Relaxed structures from a DFT study of the etch step *Ru + *OH + HF(g) → *Ru-F + H2O(g) (HF turning OH into H2O; once the site has reacted with 1 HF) on Ru(0001), with a quarter layer of O in hcp hollows (2×2)

They can include metastable forms and reference structures, such as a clean host or a free molecule. Learned potentials proposed many of the starting structures, and made any amorphous part.

A slab (O4Ru64), relaxed in r2SCAN+rVV10 with the first 32 atoms held:
68
Lattice="10.788 0 0 -5.394 9.3427 0 0 0 20" pbc="T T F"
Ru 0 1.557 6
Ru 2.697 1.557 6
Ru 5.394 1.557 6
Ru 8.091 1.557 6
Ru -1.348 3.893 6
Ru 1.349 3.893 6
Ru 4.046 3.893 6
Ru 6.743 3.893 6
Ru -2.697 6.229 6
Ru 0 6.229 6
Ru 2.697 6.229 6
Ru 5.394 6.229 6
Ru -4.045 8.564 6
Ru -1.348 8.564 6
Ru 1.349 8.564 6
Ru 4.046 8.564 6
Ru 1.349 0.779 8.126
Ru 4.045 0.779 8.126
Ru 6.743 0.779 8.126
Ru 9.44 0.779 8.126
Ru 0 3.114 8.126
Ru 2.697 3.114 8.126
Ru 5.394 3.114 8.126
Ru 8.091 3.114 8.126
Ru -1.348 5.45 8.126
Ru 1.349 5.45 8.126
Ru 4.046 5.45 8.126
Ru 6.743 5.45 8.126
Ru -2.697 7.786 8.126
Ru 0 7.786 8.126
Ru 2.697 7.786 8.126
Ru 5.394 7.786 8.126
Ru -0.005 1.56 10.218
Ru 5.389 1.56 10.218
Ru -2.702 6.232 10.218
Ru 2.692 6.231 10.218
Ru 2.693 1.528 10.278
Ru 8.088 1.529 10.279
Ru -1.326 3.911 10.278
Ru 1.321 3.908 10.278
Ru 4.068 3.91 10.279
Ru 6.715 3.909 10.278
Ru -0.004 6.2 10.278
Ru 5.39 6.2 10.278
Ru -4.022 8.581 10.278
Ru -1.376 8.58 10.278
Ru 1.372 8.582 10.278
Ru 4.018 8.58 10.278
Ru 2.694 3.116 12.275
Ru 8.088 3.116 12.275
Ru -0.003 7.787 12.274
Ru 5.391 7.787 12.274
Ru 1.424 0.735 12.371
Ru 3.963 0.735 12.372
Ru 6.819 0.735 12.372
Ru 9.357 0.734 12.373
Ru -0.003 3.208 12.372
Ru 5.391 3.209 12.372
Ru -1.273 5.406 12.372
Ru 1.265 5.405 12.372
Ru 4.121 5.407 12.372
Ru 6.66 5.406 12.372
Ru -2.7 7.88 12.372
Ru 2.694 7.879 12.372
O -0.004 1.559 13.499
O 5.39 1.56 13.499
O -2.7 6.231 13.499
O 2.693 6.231 13.499

A slab (FHO4Ru64), relaxed in r2SCAN+rVV10 with the first 32 atoms held:
70
Lattice="10.788 0 0 -5.394 9.3427 0 0 0 20" pbc="T T F"
Ru 0 1.557 6
Ru 2.697 1.557 6
Ru 5.394 1.557 6
Ru 8.091 1.557 6
Ru -1.348 3.893 6
Ru 1.349 3.893 6
Ru 4.046 3.893 6
Ru 6.743 3.893 6
Ru -2.697 6.229 6
Ru 0 6.229 6
Ru 2.697 6.229 6
Ru 5.394 6.229 6
Ru -4.045 8.564 6
Ru -1.348 8.564 6
Ru 1.349 8.564 6
Ru 4.046 8.564 6
Ru 1.349 0.779 8.126
Ru 4.045 0.779 8.126
Ru 6.743 0.779 8.126
Ru 9.44 0.779 8.126
Ru 0 3.114 8.126
Ru 2.697 3.114 8.126
Ru 5.394 3.114 8.126
Ru 8.091 3.114 8.126
Ru -1.348 5.45 8.126
Ru 1.349 5.45 8.126
Ru 4.046 5.45 8.126
Ru 6.743 5.45 8.126
Ru -2.697 7.786 8.126
Ru 0 7.786 8.126
Ru 2.697 7.786 8.126
Ru 5.394 7.786 8.126
Ru 0.001 1.561 10.235
Ru 5.392 1.559 10.217
Ru -2.692 6.236 10.216
Ru 2.693 6.234 10.216
Ru 2.699 1.539 10.263
Ru 8.088 1.542 10.264
Ru -1.336 3.916 10.255
Ru 1.33 3.909 10.263
Ru 4.066 3.907 10.278
Ru 6.726 3.902 10.284
Ru -0.005 6.2 10.289
Ru 5.392 6.214 10.284
Ru -4.021 8.569 10.256
Ru -1.375 8.579 10.289
Ru 1.369 8.58 10.281
Ru 4.029 8.573 10.262
Ru 9.392 0.754 12.304
Ru 2.695 3.119 12.285
Ru 8.117 3.095 12.276
Ru -0.001 7.788 12.286
Ru 5.387 7.824 12.276
Ru 3.973 0.726 12.365
Ru 6.82 0.735 12.365
Ru 1.367 0.78 12.353
Ru 0.008 3.132 12.354
Ru 5.416 3.215 12.371
Ru -1.261 5.396 12.367
Ru 1.263 5.418 12.366
Ru 4.141 5.424 12.369
Ru 6.669 5.411 12.366
Ru -2.702 7.893 12.367
Ru 2.696 7.879 12.364
O 5.391 1.554 13.475
O -2.686 6.238 13.479
O 2.69 6.232 13.475
O 0.468 1.83 13.93
F 2.683 3.108 14.266
H 1.212 2.259 14.421

A slab (FHO4Ru64), relaxed in r2SCAN+rVV10 with the first 32 atoms held:
70
Lattice="10.788 0 0 -5.394 9.3427 0 0 0 22.5" pbc="T T F"
Ru 0 1.557 6
Ru 2.697 1.557 6
Ru 5.394 1.557 6
Ru 8.091 1.557 6
Ru -1.348 3.893 6
Ru 1.349 3.893 6
Ru 4.046 3.893 6
Ru 6.743 3.893 6
Ru -2.697 6.229 6
Ru 0 6.229 6
Ru 2.697 6.229 6
Ru 5.394 6.229 6
Ru -4.045 8.564 6
Ru -1.348 8.564 6
Ru 1.349 8.564 6
Ru 4.046 8.564 6
Ru 1.349 0.779 8.126
Ru 4.045 0.779 8.126
Ru 6.743 0.779 8.126
Ru 9.44 0.779 8.126
Ru 0 3.114 8.126
Ru 2.697 3.114 8.126
Ru 5.394 3.114 8.126
Ru 8.091 3.114 8.126
Ru -1.348 5.45 8.126
Ru 1.349 5.45 8.126
Ru 4.046 5.45 8.126
Ru 6.743 5.45 8.126
Ru -2.697 7.786 8.126
Ru 0 7.786 8.126
Ru 2.697 7.786 8.126
Ru 5.394 7.786 8.126
Ru 0 1.562 10.235
Ru 5.392 1.559 10.217
Ru -2.693 6.236 10.215
Ru 2.693 6.234 10.216
Ru 2.699 1.538 10.264
Ru 8.088 1.541 10.264
Ru -1.336 3.917 10.256
Ru 1.33 3.909 10.264
Ru 4.066 3.907 10.278
Ru 6.726 3.903 10.284
Ru -0.005 6.201 10.288
Ru 5.391 6.214 10.284
Ru -4.021 8.569 10.257
Ru -1.375 8.579 10.289
Ru 1.37 8.58 10.281
Ru 4.029 8.574 10.263
Ru 9.392 0.755 12.308
Ru 2.693 3.118 12.287
Ru 8.116 3.096 12.276
Ru -0.001 7.788 12.286
Ru 5.387 7.823 12.276
Ru 3.972 0.725 12.365
Ru 6.82 0.735 12.365
Ru 1.37 0.778 12.352
Ru 0.006 3.138 12.353
Ru 5.415 3.214 12.372
Ru -1.262 5.396 12.368
Ru 1.262 5.417 12.366
Ru 4.139 5.424 12.369
Ru 6.669 5.411 12.366
Ru -2.702 7.893 12.367
Ru 2.696 7.88 12.364
O 5.39 1.552 13.475
O -2.687 6.237 13.48
O 2.688 6.234 13.475
O 0.45 1.82 13.922
F 2.669 3.101 14.268
H 1.189 2.246 14.423

A slab (F2H2O4Ru64), relaxed in r2SCAN+rVV10 with the first 32 atoms held:
72
Lattice="10.788 0 0 -5.394 9.3427 0 0 0 22.5" pbc="T T F"
Ru 0 1.557 6
Ru 2.697 1.557 6
Ru 5.394 1.557 6
Ru 8.091 1.557 6
Ru -1.348 3.893 6
Ru 1.349 3.893 6
Ru 4.046 3.893 6
Ru 6.743 3.893 6
Ru -2.697 6.229 6
Ru 0 6.229 6
Ru 2.697 6.229 6
Ru 5.394 6.229 6
Ru -4.045 8.564 6
Ru -1.348 8.564 6
Ru 1.349 8.564 6
Ru 4.046 8.564 6
Ru 1.349 0.779 8.126
Ru 4.045 0.779 8.126
Ru 6.743 0.779 8.126
Ru 9.44 0.779 8.126
Ru 0 3.114 8.126
Ru 2.697 3.114 8.126
Ru 5.394 3.114 8.126
Ru 8.091 3.114 8.126
Ru -1.348 5.45 8.126
Ru 1.349 5.45 8.126
Ru 4.046 5.45 8.126
Ru 6.743 5.45 8.126
Ru -2.697 7.786 8.126
Ru 0 7.786 8.126
Ru 2.697 7.786 8.126
Ru 5.394 7.786 8.126
Ru 2.698 1.54 10.239
Ru 5.393 1.557 10.208
Ru 1.331 3.907 10.244
Ru -2.7 6.233 10.233
Ru 2.68 6.239 10.232
Ru 8.083 1.542 10.26
Ru -0.015 1.563 10.258
Ru -1.345 3.916 10.279
Ru 4.061 3.905 10.268
Ru 6.73 3.899 10.281
Ru -0.009 6.206 10.31
Ru 5.387 6.214 10.266
Ru -4.033 8.581 10.255
Ru -1.361 8.575 10.283
Ru 1.366 8.577 10.288
Ru 4.02 8.574 10.261
Ru 3.973 0.724 12.346
Ru 1.363 0.754 12.288
Ru 9.402 0.767 12.31
Ru 0.015 3.146 12.322
Ru 2.719 3.07 12.263
Ru 8.123 3.076 12.29
Ru 4.122 5.421 12.349
Ru 6.62 5.411 12.345
Ru 0.009 7.797 12.298
Ru 5.388 7.839 12.272
Ru -2.721 7.923 12.34
Ru 6.829 0.733 12.37
Ru 5.41 3.206 12.354
Ru 1.286 5.38 12.4
Ru -1.345 5.451 12.443
Ru 2.698 7.885 12.37
O -2.882 6.336 13.447
O 5.4 1.559 13.475
O 2.742 6.255 13.492
O 0.731 4.102 14.083
F 2.873 2.979 14.267
H 1.549 3.677 14.475
H -0.188 4.712 14.621
F -1.083 5.315 14.651

A slab (F2H2O4Ru64), relaxed in r2SCAN+rVV10 with the first 32 atoms held:
72
Lattice="10.788 0 0 -5.394 9.3427 0 0 0 22.5" pbc="T T F"
Ru 0 1.557 6
Ru 2.697 1.557 6
Ru 5.394 1.557 6
Ru 8.091 1.557 6
Ru -1.348 3.893 6
Ru 1.349 3.893 6
Ru 4.046 3.893 6
Ru 6.743 3.893 6
Ru -2.697 6.229 6
Ru 0 6.229 6
Ru 2.697 6.229 6
Ru 5.394 6.229 6
Ru -4.045 8.564 6
Ru -1.348 8.564 6
Ru 1.349 8.564 6
Ru 4.046 8.564 6
Ru 1.349 0.779 8.126
Ru 4.045 0.779 8.126
Ru 6.743 0.779 8.126
Ru 9.44 0.779 8.126
Ru 0 3.114 8.126
Ru 2.697 3.114 8.126
Ru 5.394 3.114 8.126
Ru 8.091 3.114 8.126
Ru -1.348 5.45 8.126
Ru 1.349 5.45 8.126
Ru 4.046 5.45 8.126
Ru 6.743 5.45 8.126
Ru -2.697 7.786 8.126
Ru 0 7.786 8.126
Ru 2.697 7.786 8.126
Ru 5.394 7.786 8.126
Ru -0.005 1.56 10.247
Ru 5.39 1.555 10.21
Ru -2.697 6.233 10.21
Ru 2.691 6.232 10.214
Ru 2.704 1.549 10.263
Ru 8.082 1.54 10.267
Ru -1.338 3.909 10.267
Ru 1.342 3.906 10.259
Ru 4.051 3.898 10.294
Ru 6.728 3.901 10.286
Ru 0.001 6.203 10.287
Ru 5.392 6.221 10.294
Ru -4.036 8.561 10.262
Ru -1.367 8.574 10.279
Ru 1.371 8.576 10.287
Ru 4.03 8.564 10.259
Ru 3.982 0.716 12.346
Ru 1.348 0.778 12.299
Ru 9.381 0.788 12.291
Ru 2.665 3.093 12.32
Ru 8.132 3.091 12.287
Ru -0.037 3.16 12.291
Ru 0.002 7.784 12.288
Ru 5.396 7.823 12.32
Ru -2.675 7.871 12.346
Ru 6.815 0.733 12.365
Ru 5.403 3.204 12.368
Ru -1.272 5.41 12.366
Ru 1.261 5.412 12.362
Ru 4.128 5.402 12.371
Ru 6.669 5.396 12.368
Ru 2.685 7.881 12.362
O 5.387 1.559 13.482
O -2.702 6.233 13.481
O 2.702 6.227 13.474
F 2.673 2.94 14.296
F 5.534 7.888 14.298
O 1.076 0.928 14.405
H 0.944 0.03 14.78
H 1.791 1.474 14.792

A slab (F2O3Ru64), relaxed in r2SCAN+rVV10 with the first 32 atoms held:
69
Lattice="10.788 0 0 -5.394 9.3427 0 0 0 22.5" pbc="T T F"
Ru 0 1.557 6
Ru 2.697 1.557 6
Ru 5.394 1.557 6
Ru 8.091 1.557 6
Ru -1.348 3.893 6
Ru 1.349 3.893 6
Ru 4.046 3.893 6
Ru 6.743 3.893 6
Ru -2.697 6.229 6
Ru 0 6.229 6
Ru 2.697 6.229 6
Ru 5.394 6.229 6
Ru -4.045 8.564 6
Ru -1.348 8.564 6
Ru 1.349 8.564 6
Ru 4.046 8.564 6
Ru 1.349 0.779 8.126
Ru 4.045 0.779 8.126
Ru 6.743 0.779 8.126
Ru 9.44 0.779 8.126
Ru 0 3.114 8.126
Ru 2.697 3.114 8.126
Ru 5.394 3.114 8.126
Ru 8.091 3.114 8.126
Ru -1.348 5.45 8.126
Ru 1.349 5.45 8.126
Ru 4.046 5.45 8.126
Ru 6.743 5.45 8.126
Ru -2.697 7.786 8.126
Ru 0 7.786 8.126
Ru 2.697 7.786 8.126
Ru 5.394 7.786 8.126
Ru 8.077 1.536 10.245
Ru -0.003 1.557 10.243
Ru 5.394 1.557 10.217
Ru -2.699 6.231 10.208
Ru 2.685 6.239 10.216
Ru 2.699 1.551 10.26
Ru -1.339 3.918 10.252
Ru 1.341 3.907 10.277
Ru 4.05 3.895 10.289
Ru 6.722 3.906 10.3
Ru 0 6.205 10.285
Ru 5.395 6.216 10.289
Ru -4.034 8.571 10.27
Ru -1.37 8.578 10.283
Ru 1.374 8.578 10.285
Ru 4.027 8.567 10.278
Ru 1.376 0.733 12.295
Ru 9.412 0.781 12.317
Ru -0.041 3.145 12.3
Ru 2.66 3.094 12.315
Ru 8.135 3.087 12.275
Ru 0.001 7.788 12.286
Ru 5.394 7.832 12.293
Ru 3.965 0.722 12.356
Ru 6.795 0.727 12.359
Ru 5.396 3.213 12.377
Ru -1.285 5.438 12.356
Ru 1.249 5.417 12.364
Ru 4.123 5.419 12.368
Ru 6.659 5.414 12.378
Ru -2.702 7.879 12.363
Ru 2.69 7.89 12.372
O 5.377 1.562 13.479
O -2.708 6.242 13.497
O 2.686 6.233 13.471
F 9.421 2.35 13.942
F 2.619 3.059 14.24

A slab (F2O3Ru64), relaxed in r2SCAN+rVV10 with the first 32 atoms held:
69
Lattice="10.788 0 0 -5.394 9.3427 0 0 0 22.5" pbc="T T F"
Ru 0 1.557 6
Ru 2.697 1.557 6
Ru 5.394 1.557 6
Ru 8.091 1.557 6
Ru -1.348 3.893 6
Ru 1.349 3.893 6
Ru 4.046 3.893 6
Ru 6.743 3.893 6
Ru -2.697 6.229 6
Ru 0 6.229 6
Ru 2.697 6.229 6
Ru 5.394 6.229 6
Ru -4.045 8.564 6
Ru -1.348 8.564 6
Ru 1.349 8.564 6
Ru 4.046 8.564 6
Ru 1.349 0.779 8.126
Ru 4.045 0.779 8.126
Ru 6.743 0.779 8.126
Ru 9.44 0.779 8.126
Ru 0 3.114 8.126
Ru 2.697 3.114 8.126
Ru 5.394 3.114 8.126
Ru 8.091 3.114 8.126
Ru -1.348 5.45 8.126
Ru 1.349 5.45 8.126
Ru 4.046 5.45 8.126
Ru 6.743 5.45 8.126
Ru -2.697 7.786 8.126
Ru 0 7.786 8.126
Ru 2.697 7.786 8.126
Ru 5.394 7.786 8.126
Ru 2.698 1.551 10.244
Ru 5.393 1.556 10.243
Ru -2.699 6.229 10.239
Ru 2.691 6.235 10.21
Ru -4.038 8.568 10.25
Ru 8.085 1.536 10.261
Ru -0.008 1.559 10.27
Ru -1.334 3.909 10.27
Ru 1.337 3.904 10.253
Ru 4.052 3.901 10.284
Ru 6.724 3.906 10.281
Ru -0.001 6.204 10.287
Ru 5.389 6.21 10.284
Ru -1.36 8.571 10.272
Ru 1.371 8.579 10.285
Ru 4.024 8.57 10.255
Ru 1.363 0.746 12.288
Ru 3.977 0.733 12.344
Ru 9.405 0.759 12.311
Ru 2.656 3.109 12.301
Ru 8.13 3.088 12.285
Ru -0.028 3.155 12.305
Ru 0.019 7.779 12.285
Ru 5.367 7.827 12.278
Ru -2.703 7.86 12.347
Ru 6.83 0.733 12.369
Ru 5.407 3.214 12.368
Ru -1.271 5.402 12.365
Ru 1.256 5.411 12.36
Ru 4.129 5.415 12.365
Ru 6.663 5.404 12.37
Ru 2.698 7.885 12.37
O 5.416 1.58 13.471
O -2.703 6.2 13.488
O 2.693 6.227 13.478
F 2.647 0.017 13.983
F 2.631 3.09 14.222

A slab (F2O3Ru64), relaxed in r2SCAN+rVV10 with the first 32 atoms held:
69
Lattice="10.788 0 0 -5.394 9.3427 0 0 0 22.5" pbc="T T F"
Ru 0 1.557 6
Ru 2.697 1.557 6
Ru 5.394 1.557 6
Ru 8.091 1.557 6
Ru -1.348 3.893 6
Ru 1.349 3.893 6
Ru 4.046 3.893 6
Ru 6.743 3.893 6
Ru -2.697 6.229 6
Ru 0 6.229 6
Ru 2.697 6.229 6
Ru 5.394 6.229 6
Ru -4.045 8.564 6
Ru -1.348 8.564 6
Ru 1.349 8.564 6
Ru 4.046 8.564 6
Ru 1.349 0.779 8.126
Ru 4.045 0.779 8.126
Ru 6.743 0.779 8.126
Ru 9.44 0.779 8.126
Ru 0 3.114 8.126
Ru 2.697 3.114 8.126
Ru 5.394 3.114 8.126
Ru 8.091 3.114 8.126
Ru -1.348 5.45 8.126
Ru 1.349 5.45 8.126
Ru 4.046 5.45 8.126
Ru 6.743 5.45 8.126
Ru -2.697 7.786 8.126
Ru 0 7.786 8.126
Ru 2.697 7.786 8.126
Ru 5.394 7.786 8.126
Ru 8.08 1.536 10.24
Ru -0.002 1.558 10.245
Ru 5.392 1.563 10.221
Ru -1.337 3.917 10.247
Ru -2.707 6.227 10.216
Ru 2.689 6.235 10.223
Ru 2.688 1.544 10.266
Ru 1.333 3.901 10.285
Ru 4.058 3.901 10.27
Ru 6.723 3.898 10.303
Ru -0.003 6.204 10.28
Ru 5.386 6.218 10.29
Ru -4.033 8.574 10.263
Ru -1.371 8.575 10.277
Ru 1.373 8.579 10.277
Ru 4.029 8.568 10.271
Ru 1.382 0.756 12.301
Ru 9.408 0.779 12.316
Ru -0.025 3.138 12.315
Ru 2.676 3.098 12.31
Ru 8.138 3.086 12.273
Ru -0.002 7.787 12.277
Ru 5.394 7.831 12.287
Ru 3.956 0.718 12.355
Ru 6.802 0.72 12.35
Ru 5.389 3.202 12.398
Ru -1.284 5.436 12.358
Ru 1.239 5.413 12.362
Ru 4.111 5.422 12.395
Ru 6.672 5.422 12.367
Ru -2.706 7.88 12.365
Ru 2.689 7.903 12.362
O 5.395 1.51 13.475
O -2.705 6.244 13.502
O 2.649 6.276 13.466
F 9.413 2.342 13.945
F 3.755 3.741 13.996

A slab (F2O3Ru64), relaxed in r2SCAN+rVV10 with the first 32 atoms held:
69
Lattice="10.788 0 0 -5.394 9.3427 0 0 0 22.5" pbc="T T F"
Ru 0 1.557 6
Ru 2.697 1.557 6
Ru 5.394 1.557 6
Ru 8.091 1.557 6
Ru -1.348 3.893 6
Ru 1.348 3.893 6
Ru 4.045 3.893 6
Ru 6.743 3.893 6
Ru -2.697 6.228 6
Ru 0 6.228 6
Ru 2.697 6.228 6
Ru 5.394 6.228 6
Ru -4.045 8.564 6
Ru -1.348 8.564 6
Ru 1.348 8.564 6
Ru 4.045 8.564 6
Ru 1.348 0.779 8.126
Ru 4.045 0.779 8.126
Ru 6.743 0.779 8.126
Ru 9.44 0.779 8.126
Ru 0 3.114 8.126
Ru 2.697 3.114 8.126
Ru 5.394 3.114 8.126
Ru 8.091 3.114 8.126
Ru -1.348 5.45 8.126
Ru 1.348 5.45 8.126
Ru 4.045 5.45 8.126
Ru 6.743 5.45 8.126
Ru -2.697 7.786 8.126
Ru 0 7.786 8.126
Ru 2.697 7.786 8.126
Ru 5.394 7.786 8.126
Ru -0.012 1.562 10.241
Ru 5.395 1.554 10.215
Ru 1.333 3.913 10.247
Ru -2.692 6.233 10.218
Ru 2.693 6.23 10.218
Ru 4.025 8.571 10.245
Ru 2.713 1.541 10.257
Ru 8.083 1.55 10.274
Ru -1.343 3.907 10.278
Ru 4.061 3.906 10.301
Ru 6.727 3.904 10.293
Ru -0.007 6.198 10.278
Ru 5.395 6.214 10.3
Ru -4.026 8.558 10.27
Ru -1.373 8.578 10.279
Ru 1.369 8.587 10.274
Ru 9.419 0.731 12.325
Ru 1.4 0.779 12.282
Ru 0.022 3.145 12.319
Ru 2.644 3.095 12.279
Ru 8.127 3.092 12.292
Ru -0.002 7.784 12.278
Ru 2.67 7.858 12.344
Ru 5.374 7.858 12.295
Ru 4 0.725 12.359
Ru 6.826 0.728 12.365
Ru 5.401 3.205 12.38
Ru -1.26 5.401 12.371
Ru 1.27 5.428 12.355
Ru 4.129 5.405 12.385
Ru 6.672 5.406 12.38
Ru -2.678 7.871 12.362
O 5.412 1.557 13.494
O -2.684 6.226 13.49
O 2.697 6.231 13.491
F 1.333 2.427 13.942
F 4.94 9.087 14.007

A slab (F2O3Ru64), relaxed in r2SCAN+rVV10 with the first 32 atoms held:
69
Lattice="10.788 0 0 -5.394 9.3427 0 0 0 22.5" pbc="T T F"
Ru 0 1.56 6
Ru 2.7 1.56 6
Ru 5.39 1.56 6
Ru 8.09 1.56 6
Ru -1.35 3.89 6
Ru 1.35 3.89 6
Ru 4.05 3.89 6
Ru 6.74 3.89 6
Ru -2.7 6.23 6
Ru 0 6.23 6
Ru 2.7 6.23 6
Ru 5.39 6.23 6
Ru -4.05 8.56 6
Ru -1.35 8.56 6
Ru 1.35 8.56 6
Ru 4.05 8.56 6
Ru 1.35 0.78 8.13
Ru 4.05 0.78 8.13
Ru 6.74 0.78 8.13
Ru 9.44 0.78 8.13
Ru 0 3.11 8.13
Ru 2.7 3.11 8.13
Ru 5.39 3.11 8.13
Ru 8.09 3.11 8.13
Ru -1.35 5.45 8.13
Ru 1.35 5.45 8.13
Ru 4.05 5.45 8.13
Ru 6.74 5.45 8.13
Ru -2.7 7.79 8.13
Ru 0 7.79 8.13
Ru 2.7 7.79 8.13
Ru 5.39 7.79 8.13
Ru -0.009 1.565 10.245
Ru 5.394 1.551 10.224
Ru 1.334 3.906 10.247
Ru -2.694 6.23 10.217
Ru 2.694 6.231 10.22
Ru 2.712 1.543 10.274
Ru 8.082 1.545 10.283
Ru -1.346 3.903 10.276
Ru 4.059 3.899 10.303
Ru 6.726 3.901 10.296
Ru -0.008 6.2 10.275
Ru 5.39 6.208 10.305
Ru -4.024 8.559 10.26
Ru -1.373 8.58 10.283
Ru 1.372 8.586 10.282
Ru 4.02 8.569 10.252
Ru 1.371 0.732 12.286
Ru 9.425 0.747 12.323
Ru 2.623 3.096 12.299
Ru 8.128 3.095 12.296
Ru 0.03 3.157 12.328
Ru 1.27 5.438 12.346
Ru 0 7.789 12.28
Ru 5.385 7.84 12.282
Ru 3.979 0.72 12.367
Ru 6.829 0.726 12.377
Ru 5.397 3.198 12.384
Ru -1.264 5.405 12.366
Ru 4.126 5.401 12.388
Ru 6.668 5.399 12.383
Ru -2.673 7.851 12.362
Ru 2.678 7.865 12.359
O 5.401 1.548 13.493
O -2.687 6.213 13.499
O 2.694 6.228 13.494
F 5.334 9.323 13.944
F 1.35 2.904 14.015

A slab (F2O3Ru64), relaxed in r2SCAN+rVV10 with the first 32 atoms held:
69
Lattice="10.788 0 0 -5.394 9.3427 0 0 0 22.5" pbc="T T F"
Ru 0 1.56 6
Ru 2.7 1.56 6
Ru 5.39 1.56 6
Ru 8.09 1.56 6
Ru -1.35 3.89 6
Ru 1.35 3.89 6
Ru 4.05 3.89 6
Ru 6.74 3.89 6
Ru -2.7 6.23 6
Ru 0 6.23 6
Ru 2.7 6.23 6
Ru 5.39 6.23 6
Ru -4.05 8.56 6
Ru -1.35 8.56 6
Ru 1.35 8.56 6
Ru 4.05 8.56 6
Ru 1.35 0.78 8.13
Ru 4.05 0.78 8.13
Ru 6.74 0.78 8.13
Ru 9.44 0.78 8.13
Ru 0 3.11 8.13
Ru 2.7 3.11 8.13
Ru 5.39 3.11 8.13
Ru 8.09 3.11 8.13
Ru -1.35 5.45 8.13
Ru 1.35 5.45 8.13
Ru 4.05 5.45 8.13
Ru 6.74 5.45 8.13
Ru -2.7 7.79 8.13
Ru 0 7.79 8.13
Ru 2.7 7.79 8.13
Ru 5.39 7.79 8.13
Ru 2.711 1.544 10.244
Ru 5.388 1.565 10.242
Ru 1.333 3.914 10.245
Ru -2.702 6.234 10.242
Ru 2.69 6.231 10.213
Ru 8.086 1.54 10.262
Ru -0.011 1.558 10.255
Ru -1.34 3.909 10.279
Ru 4.06 3.909 10.298
Ru 6.722 3.904 10.286
Ru -0.007 6.201 10.283
Ru 5.383 6.213 10.289
Ru -4.038 8.56 10.28
Ru -1.376 8.579 10.276
Ru 1.367 8.581 10.282
Ru 4.025 8.573 10.264
Ru 1.328 0.802 12.283
Ru 9.391 0.751 12.307
Ru 0.015 3.141 12.32
Ru 2.636 3.096 12.275
Ru 8.122 3.089 12.287
Ru 0.014 7.776 12.274
Ru 5.37 7.831 12.292
Ru 3.988 0.725 12.376
Ru 6.826 0.736 12.364
Ru 5.399 3.214 12.378
Ru -1.264 5.403 12.366
Ru 1.273 5.429 12.36
Ru 4.122 5.411 12.381
Ru 6.663 5.406 12.376
Ru -2.693 7.872 12.389
Ru 2.699 7.883 12.369
O 5.436 1.59 13.489
O -2.702 6.182 13.49
O 2.695 6.24 13.502
F 1.4 2.367 13.942
F -2.112 9.021 14.08

A slab (F2O3Ru64), relaxed in r2SCAN+rVV10 with the first 32 atoms held:
69
Lattice="10.788 0 0 -5.394 9.3427 0 0 0 22.5" pbc="T T F"
Ru 0 1.557 6
Ru 2.697 1.557 6
Ru 5.394 1.557 6
Ru 8.091 1.557 6
Ru -1.348 3.893 6
Ru 1.349 3.893 6
Ru 4.046 3.893 6
Ru 6.743 3.893 6
Ru -2.697 6.229 6
Ru 0 6.229 6
Ru 2.697 6.229 6
Ru 5.394 6.229 6
Ru -4.045 8.564 6
Ru -1.348 8.564 6
Ru 1.349 8.564 6
Ru 4.046 8.564 6
Ru 1.349 0.779 8.126
Ru 4.045 0.779 8.126
Ru 6.743 0.779 8.126
Ru 9.44 0.779 8.126
Ru 0 3.114 8.126
Ru 2.697 3.114 8.126
Ru 5.394 3.114 8.126
Ru 8.091 3.114 8.126
Ru -1.348 5.45 8.126
Ru 1.349 5.45 8.126
Ru 4.046 5.45 8.126
Ru 6.743 5.45 8.126
Ru -2.697 7.786 8.126
Ru 0 7.786 8.126
Ru 2.697 7.786 8.126
Ru 5.394 7.786 8.126
Ru 5.393 1.557 10.207
Ru -2.697 6.23 10.207
Ru 2.688 6.233 10.214
Ru 2.701 1.548 10.267
Ru 8.083 1.54 10.269
Ru -0.005 1.56 10.251
Ru -1.338 3.909 10.269
Ru 1.338 3.906 10.257
Ru 4.05 3.896 10.289
Ru 6.727 3.902 10.285
Ru -0.004 6.206 10.289
Ru 5.394 6.223 10.29
Ru -4.036 8.565 10.267
Ru -1.366 8.575 10.289
Ru 1.366 8.579 10.289
Ru 4.029 8.567 10.258
Ru 1.378 0.762 12.296
Ru 9.391 0.784 12.302
Ru 2.653 3.096 12.312
Ru 8.128 3.093 12.29
Ru -0.029 3.153 12.301
Ru 0 7.786 12.294
Ru 5.387 7.831 12.312
Ru 3.97 0.723 12.356
Ru 6.82 0.734 12.367
Ru 5.402 3.206 12.366
Ru -1.272 5.406 12.366
Ru 1.254 5.412 12.359
Ru 4.126 5.404 12.364
Ru 6.669 5.397 12.367
Ru -2.686 7.879 12.356
Ru 2.683 7.886 12.358
O 5.39 1.561 13.476
O -2.702 6.232 13.477
O 2.696 6.229 13.461
F 2.591 3.042 14.237
F 5.4 7.902 14.238
